Relaxed structures from a DFT study of these cases:
- benzoic acid adsorbed on bare W(110)
- the reaction PhCOOH → C7H5O2* + H* (by O-H scission; PhCOOH = benzoic acid) on bare W(110)
- the reaction PhCOOH → C7H5O2* + H* (by C-H scission; PhCOOH = benzoic acid) on bare W(110)

They can include metastable forms and reference structures, such as a clean host or a free molecule. Learned potentials proposed many of the starting structures, and made any amorphous part.

A slab (C7H6O2W64), relaxed in r2SCAN+rVV10 with the first 32 atoms held:
79
Lattice="10.9511 0 0 -3.6504 10.3248 0 0 0 27.5" pbc="T T F"
W 0.913 1.291 6
W 3.65 1.291 6
W 6.388 1.291 6
W 9.126 1.291 6
W 0 3.872 6
W 2.738 3.872 6
W 5.476 3.872 6
W 8.213 3.872 6
W -0.913 6.453 6
W 1.825 6.453 6
W 4.563 6.453 6
W 7.301 6.453 6
W -1.825 9.034 6
W 0.913 9.034 6
W 3.65 9.034 6
W 6.388 9.034 6
W 0 0 8.235
W 2.738 0 8.235
W 5.476 0 8.235
W 8.213 0 8.235
W -0.913 2.581 8.235
W 1.825 2.581 8.235
W 4.563 2.581 8.235
W 7.301 2.581 8.235
W -1.825 5.162 8.235
W 0.913 5.162 8.235
W 3.65 5.162 8.235
W 6.388 5.162 8.235
W -2.738 7.744 8.235
W 0 7.744 8.235
W 2.738 7.744 8.235
W 5.476 7.744 8.235
W 0.926 1.281 10.487
W 3.657 1.285 10.462
W 6.403 1.297 10.482
W 9.138 1.293 10.464
W 0.007 3.871 10.478
W 2.749 3.862 10.485
W 5.485 3.879 10.452
W 8.221 3.872 10.481
W -0.91 6.445 10.483
W 1.83 6.442 10.468
W 4.554 6.459 10.478
W 7.302 6.453 10.477
W -1.831 9.026 10.454
W 0.899 9.023 10.471
W 3.637 9.045 10.498
W 6.373 9.05 10.485
W -0.895 2.572 12.634
W 7.321 2.601 12.61
W 0.926 5.147 12.64
W -1.816 5.153 12.649
W 3.66 5.162 12.629
W 6.393 5.164 12.623
W -2.737 7.744 12.626
W -0.022 7.717 12.607
W 5.506 7.721 12.617
W 7.3 10.323 12.627
W 1.802 2.601 12.658
W 4.576 2.602 12.716
W 2.75 7.7 12.701
W -0.917 10.31 12.731
W 1.84 10.292 12.674
W 4.592 10.32 12.814
C 3.064 1.74 14.622
C 2.956 9.648 14.611
C 5.525 1.562 14.781
C 0.446 9.826 14.801
O 4.182 10.129 14.812
C 5.415 0.113 14.862
C 2.904 0.306 14.889
H 2.188 2.351 14.917
C 4.352 2.388 14.883
O 2.809 8.249 14.92
H 6.481 1.98 15.102
H 0.384 8.788 15.128
H 3.648 7.959 15.31
H 4.394 3.312 15.445
H -1.584 10.28 15.479

A slab (C7H6O2W64), relaxed in r2SCAN+rVV10 with the first 32 atoms held:
79
Lattice="10.9511 0 0 -3.6504 10.3248 0 0 0 27.5" pbc="T T F"
W 0.913 1.291 6
W 3.65 1.291 6
W 6.388 1.291 6
W 9.126 1.291 6
W 0 3.872 6
W 2.738 3.872 6
W 5.476 3.872 6
W 8.213 3.872 6
W -0.913 6.453 6
W 1.825 6.453 6
W 4.563 6.453 6
W 7.301 6.453 6
W -1.825 9.034 6
W 0.913 9.034 6
W 3.65 9.034 6
W 6.388 9.034 6
W 0 0 8.235
W 2.738 0 8.235
W 5.476 0 8.235
W 8.213 0 8.235
W -0.913 2.581 8.235
W 1.825 2.581 8.235
W 4.563 2.581 8.235
W 7.301 2.581 8.235
W -1.825 5.162 8.235
W 0.913 5.162 8.235
W 3.65 5.162 8.235
W 6.388 5.162 8.235
W -2.738 7.744 8.235
W 0 7.744 8.235
W 2.738 7.744 8.235
W 5.476 7.744 8.235
W 0.926 1.281 10.487
W 3.657 1.299 10.454
W 6.396 1.291 10.483
W 9.129 1.284 10.478
W 0.002 3.859 10.464
W 2.718 3.881 10.485
W 5.476 3.871 10.476
W 8.216 3.864 10.481
W -0.914 6.436 10.482
W 7.297 6.442 10.452
W 1.811 6.462 10.498
W 4.555 6.46 10.478
W -1.817 9.03 10.462
W 3.662 9.033 10.468
W 6.402 9.027 10.485
W 0.918 9.05 10.471
W 5.493 0.03 12.607
W -0.897 2.568 12.634
W 1.827 2.581 12.627
W 4.563 2.58 12.626
W 7.313 2.575 12.648
W 3.681 5.142 12.617
W 9.114 5.137 12.61
W 6.388 5.157 12.623
W 5.479 7.734 12.629
W 4.582 10.318 12.64
W 2.751 0.009 12.731
W 10.925 0.015 12.658
W 0.036 7.739 12.673
W 2.784 7.747 12.701
W 8.198 7.725 12.716
W 0.927 5.135 12.814
C 1.015 6.902 14.611
C -2.444 9.436 14.622
O 0.971 5.586 14.811
C -1.457 7.174 14.781
C 0.01 9.209 14.803
O 2.285 7.507 14.919
C -0.128 7.761 14.861
C -2.626 8.005 14.883
H -3.312 10.058 14.916
C -1.145 10.064 14.891
H -1.532 6.133 15.103
H 0.968 9.613 15.13
H 2.839 6.814 15.31
H 7.467 7.658 15.443
H 2.555 0.646 15.48

A slab (C7H6O2W64), relaxed in r2SCAN+rVV10 with the first 32 atoms held:
79
Lattice="10.9511 0 0 -3.6504 10.3248 0 0 0 27.5" pbc="T T F"
W 0.913 1.291 6
W 3.65 1.291 6
W 6.388 1.291 6
W 9.126 1.291 6
W 0 3.872 6
W 2.738 3.872 6
W 5.476 3.872 6
W 8.213 3.872 6
W -0.913 6.453 6
W 1.825 6.453 6
W 4.563 6.453 6
W 7.301 6.453 6
W -1.825 9.034 6
W 0.913 9.034 6
W 3.65 9.034 6
W 6.388 9.034 6
W 0 0 8.235
W 2.738 0 8.235
W 5.476 0 8.235
W 8.213 0 8.235
W -0.913 2.581 8.235
W 1.825 2.581 8.235
W 4.563 2.581 8.235
W 7.301 2.581 8.235
W -1.825 5.162 8.235
W 0.913 5.162 8.235
W 3.65 5.162 8.235
W 6.388 5.162 8.235
W -2.738 7.744 8.235
W 0 7.744 8.235
W 2.738 7.744 8.235
W 5.476 7.744 8.235
W 0.911 1.296 10.482
W 3.652 1.283 10.483
W 6.386 1.286 10.474
W 9.123 1.296 10.463
W -0.017 3.88 10.481
W 2.73 3.859 10.471
W 5.451 3.867 10.468
W 8.198 3.877 10.477
W 1.841 6.446 10.487
W 4.565 6.449 10.501
W -0.925 6.461 10.48
W 7.303 6.454 10.47
W -1.814 9.037 10.466
W 0.931 9.024 10.481
W 3.665 9.031 10.482
W 6.423 9.046 10.45
W 0.01 0.037 12.595
W 2.75 -0.001 12.626
W 8.213 0.038 12.631
W 1.825 2.582 12.639
W 4.545 2.582 12.625
W 7.285 2.55 12.611
W 10.02 2.58 12.639
W 0.871 5.148 12.609
W 0.034 7.734 12.606
W 1.849 10.296 12.647
W 3.639 5.134 12.71
W 6.341 5.126 12.698
W 9.086 5.15 12.709
W 2.717 7.699 12.725
W 5.503 7.82 12.654
W -2.699 7.76 12.764
O 3.394 6.499 14.398
C 4.424 7.404 14.658
C 7.538 5.144 14.832
C 8.558 6.184 14.809
C 5.787 6.907 14.787
C 6.135 5.502 14.881
C 6.814 7.931 14.854
C 8.191 7.571 14.987
H -1.404 5.918 15.177
H 3.407 8.941 15.188
H 6.512 8.914 15.193
H 7.811 4.185 15.252
H 5.458 4.839 15.404
H -2.084 8.24 15.501
O 4.084 8.361 15.586

A slab (C7H6O2W64), relaxed in r2SCAN+rVV10 with the first 32 atoms held:
79
Lattice="10.9511 0 0 -3.6504 10.3248 0 0 0 27.5" pbc="T T F"
W 0.913 1.291 6
W 3.65 1.291 6
W 6.388 1.291 6
W 9.126 1.291 6
W 0 3.872 6
W 2.738 3.872 6
W 5.476 3.872 6
W 8.213 3.872 6
W -0.913 6.453 6
W 1.825 6.453 6
W 4.563 6.453 6
W 7.301 6.453 6
W -1.825 9.034 6
W 0.913 9.034 6
W 3.65 9.034 6
W 6.388 9.034 6
W 0 0 8.235
W 2.738 0 8.235
W 5.476 0 8.235
W 8.213 0 8.235
W -0.913 2.581 8.235
W 1.825 2.581 8.235
W 4.563 2.581 8.235
W 7.301 2.581 8.235
W -1.825 5.162 8.235
W 0.913 5.162 8.235
W 3.65 5.162 8.235
W 6.388 5.162 8.235
W -2.738 7.744 8.235
W 0 7.744 8.235
W 2.738 7.744 8.235
W 5.476 7.744 8.235
W -0.009 3.847 10.45
W -0.918 6.419 10.44
W 0.928 1.27 10.483
W 3.666 1.278 10.492
W 6.398 1.307 10.461
W 9.136 1.288 10.48
W 2.726 3.863 10.461
W 5.457 3.891 10.493
W 8.205 3.87 10.476
W 1.823 6.43 10.479
W 4.553 6.467 10.485
W 7.295 6.455 10.474
W -1.808 9.019 10.498
W 0.918 9.03 10.505
W 6.402 9.033 10.478
W 3.652 9.059 10.46
W 8.224 0.033 12.602
W -0.887 2.585 12.618
W 1.87 2.557 12.614
W 4.574 2.629 12.621
W 7.303 2.582 12.635
W 6.415 5.156 12.649
W 9.112 5.155 12.601
W 5.501 7.744 12.645
W 8.2 7.728 12.641
W 2.79 7.826 12.647
W 2.765 0.038 12.722
W 5.509 0.044 12.713
W 0.926 5.161 12.672
W -0.031 7.657 12.701
W -3.61 10.307 12.653
W 3.619 5.165 12.836
O 0.522 9.991 14.333
C 0.93 6.269 14.748
C 3.722 7.081 14.72
C 1.312 7.691 14.714
C 0.184 8.644 14.655
C 2.015 5.272 14.786
C 3.427 5.655 14.933
C 2.684 8.082 14.851
H 4.723 7.402 15.036
H 1.754 4.34 15.278
H 0.047 6.033 15.332
H 2.929 9.057 15.257
H -1.551 8.878 15.408
H 4.036 5.105 15.643
O -0.685 8.565 15.716

A slab (C7H6O2W64), relaxed in r2SCAN+rVV10 with the first 32 atoms held:
79
Lattice="10.9511 0 0 -3.6504 10.3248 0 0 0 27.5" pbc="T T F"
W 0.913 1.291 6
W 3.65 1.291 6
W 6.388 1.291 6
W 9.126 1.291 6
W 0 3.872 6
W 2.738 3.872 6
W 5.476 3.872 6
W 8.213 3.872 6
W -0.913 6.453 6
W 1.825 6.453 6
W 4.563 6.453 6
W 7.301 6.453 6
W -1.825 9.034 6
W 0.913 9.034 6
W 3.65 9.034 6
W 6.388 9.034 6
W 0 0 8.235
W 2.738 0 8.235
W 5.476 0 8.235
W 8.213 0 8.235
W -0.913 2.581 8.235
W 1.825 2.581 8.235
W 4.563 2.581 8.235
W 7.301 2.581 8.235
W -1.825 5.162 8.235
W 0.913 5.162 8.235
W 3.65 5.162 8.235
W 6.388 5.162 8.235
W -2.738 7.744 8.235
W 0 7.744 8.235
W 2.738 7.744 8.235
W 5.476 7.744 8.235
W 0.907 1.292 10.48
W 3.642 1.282 10.467
W 6.373 1.292 10.486
W 9.122 1.29 10.467
W -0.014 3.882 10.471
W 2.738 3.856 10.47
W 5.453 3.869 10.472
W 8.2 3.876 10.475
W 1.839 6.444 10.476
W 4.578 6.446 10.481
W -0.918 6.464 10.471
W 7.328 6.459 10.478
W -1.827 9.045 10.477
W 0.91 9.037 10.475
W 3.647 9.038 10.47
W 6.39 9.033 10.485
W 2.741 0.012 12.629
W 5.475 0.001 12.642
W 8.202 0.009 12.645
W 10.941 0 12.637
W 1.816 2.589 12.62
W 7.338 2.562 12.628
W 10.03 2.567 12.625
W 0.908 5.173 12.616
W 0 7.749 12.615
W 2.705 7.774 12.635
W 5.41 7.767 12.625
W 4.554 2.597 12.745
W -1.78 5.121 12.747
W 6.392 5.187 12.686
W 8.2 7.763 12.696
W 3.599 5.181 12.771
C 6.369 3.664 14.617
C 7.776 5.724 14.599
C 5.277 5.885 14.718
O 8.921 5.111 14.801
C 5.091 2.987 14.887
H 7.274 3.081 14.88
C 3.912 3.805 14.928
C 6.485 5.102 14.867
C 3.964 5.254 14.924
O 7.847 7.148 14.869
H 5.336 6.943 15.006
H 3.007 3.36 15.328
H -2.303 7.268 15.406
H 5.111 2.079 15.476
H 3.223 5.79 15.503

A slab (C7H6O2W64), relaxed in r2SCAN+rVV10 with the first 32 atoms held:
79
Lattice="10.9511 0 0 -3.6504 10.3248 0 0 0 27.5" pbc="T T F"
W 0.913 1.291 6
W 3.65 1.291 6
W 6.388 1.291 6
W 9.126 1.291 6
W 0 3.872 6
W 2.738 3.872 6
W 5.476 3.872 6
W 8.213 3.872 6
W -0.913 6.453 6
W 1.825 6.453 6
W 4.563 6.453 6
W 7.301 6.453 6
W -1.825 9.034 6
W 0.913 9.034 6
W 3.65 9.034 6
W 6.388 9.034 6
W 0 0 8.235
W 2.738 0 8.235
W 5.476 0 8.235
W 8.213 0 8.235
W -0.913 2.581 8.235
W 1.825 2.581 8.235
W 4.563 2.581 8.235
W 7.301 2.581 8.235
W -1.825 5.162 8.235
W 0.913 5.162 8.235
W 3.65 5.162 8.235
W 6.388 5.162 8.235
W -2.738 7.744 8.235
W 0 7.744 8.235
W 2.738 7.744 8.235
W 5.476 7.744 8.235
W 0.91 1.291 10.484
W 3.639 1.298 10.473
W 6.385 1.288 10.476
W 9.133 1.274 10.473
W -0.032 3.873 10.487
W 2.713 3.882 10.485
W 5.464 3.878 10.461
W 8.207 3.855 10.46
W -0.9 6.445 10.489
W 7.323 6.44 10.486
W 1.844 6.473 10.474
W 4.551 6.466 10.479
W -1.83 9.038 10.477
W 0.93 9.042 10.481
W 3.661 9.05 10.467
W 6.399 9.027 10.479
W 2.723 0.023 12.645
W 5.478 0 12.629
W 10.023 2.538 12.646
W 4.54 2.574 12.624
W 7.26 2.565 12.602
W 6.382 5.143 12.615
W 5.496 7.736 12.617
W -0.036 7.819 12.598
W 4.565 10.322 12.627
W 1.836 2.586 12.659
W 3.679 5.122 12.669
W 0.931 5.209 12.709
W 8.182 7.729 12.67
W -3.645 10.312 12.653
W 9.067 5.109 12.794
W 2.774 7.776 12.781
C 2.331 6.028 14.595
C -0.046 6.495 14.566
C -0.852 3.856 14.662
C 0.618 4.129 14.732
C -1.46 6.22 14.844
O 2.598 7.322 14.767
H 0.267 7.546 14.766
O 3.413 5.18 14.947
C 0.985 5.522 14.881
H 9.807 2.832 14.959
C 9.129 4.865 15.039
H 1.258 3.356 15.165
H 4.117 5.769 15.269
H -2.069 7.023 15.257
H 8.184 4.584 15.481

A slab (C7H6O2W64), relaxed in r2SCAN+rVV10 with the first 32 atoms held:
79
Lattice="10.9511 0 0 -3.6504 10.3248 0 0 0 27.5" pbc="T T F"
W 0.913 1.291 6
W 3.65 1.291 6
W 6.388 1.291 6
W 9.126 1.291 6
W 0 3.872 6
W 2.738 3.872 6
W 5.476 3.872 6
W 8.213 3.872 6
W -0.913 6.453 6
W 1.825 6.453 6
W 4.563 6.453 6
W 7.301 6.453 6
W -1.825 9.034 6
W 0.913 9.034 6
W 3.65 9.034 6
W 6.388 9.034 6
W 0 0 8.235
W 2.738 0 8.235
W 5.476 0 8.235
W 8.213 0 8.235
W -0.913 2.581 8.235
W 1.825 2.581 8.235
W 4.563 2.581 8.235
W 7.301 2.581 8.235
W -1.825 5.162 8.235
W 0.913 5.162 8.235
W 3.65 5.162 8.235
W 6.388 5.162 8.235
W -2.738 7.744 8.235
W 0 7.744 8.235
W 2.738 7.744 8.235
W 5.476 7.744 8.235
W 0.928 1.282 10.489
W 3.657 1.287 10.458
W 6.408 1.302 10.473
W 9.141 1.297 10.457
W 0.006 3.868 10.476
W 2.751 3.86 10.484
W 5.485 3.881 10.454
W 8.222 3.875 10.479
W -0.913 6.443 10.479
W 1.823 6.436 10.458
W 4.54 6.466 10.495
W 7.295 6.454 10.481
W -1.831 9.024 10.451
W 0.907 9.012 10.473
W 3.639 9.043 10.504
W 6.367 9.054 10.486
W -0.895 2.568 12.627
W 7.318 2.596 12.603
W -1.819 5.158 12.644
W 0.93 5.157 12.629
W 3.632 5.166 12.64
W 6.404 5.15 12.633
W -2.737 7.743 12.618
W -0.015 7.723 12.609
W 1.839 10.31 12.646
W 7.296 10.322 12.625
W 1.81 2.603 12.66
W 4.577 2.582 12.727
W 5.502 7.736 12.651
W -0.923 10.31 12.723
W 8.243 0 12.819
W 2.711 7.721 12.814
H 5.114 6.053 13.728
C 3.091 1.694 14.638
C 2.96 9.51 14.625
C 5.436 0.02 14.821
C 5.554 1.474 14.758
O 2.848 8.172 14.76
C 0.449 9.76 14.75
O 4.184 10.063 14.76
C 2.92 0.258 14.881
C 4.394 2.318 14.887
H 2.228 2.31 14.951
H 6.517 1.878 15.077
H 0.379 8.718 15.07
H 4.456 3.231 15.466
H -1.565 10.23 15.472
